Relaxed surfaces of AlSbCdSe (Pmn21)

Miller indices refer to the conventional cell with roughly a = 4.3 Å, b = 8.6 Å, c = 6.1 Å. A slab's termination, or an adsorbate's site, needn't be the most stable one. Unless it was free, the lattice is the bulk crystal's, which may come from another functional.

A (010) slab (4 Al, 4 Cd, 4 Sb and 4 Se atoms), relaxed in r2SCAN+rVV10:
16
Lattice="4.3289 0 0 0 6.1509 0 0 0 29.407" pbc="T T F"
Se 2.164 4.35 7.086
Cd 0 5.714 7.753
Al 2.164 3.239 9.213
Sb 0 1.733 9.422
Sb 2.164 4.779 11.403
Al 0 0.152 11.563
Cd 2.164 2.962 13.48
Se 0 1.368 13.656
Se 2.164 4.443 15.751
Cd 0 6.037 15.927
Al 2.164 3.228 17.844
Sb 0 1.704 18.004
Sb 2.164 4.808 19.985
Al 0 0.164 20.194
Cd 2.164 2.639 21.654
Se 0 1.274 22.321
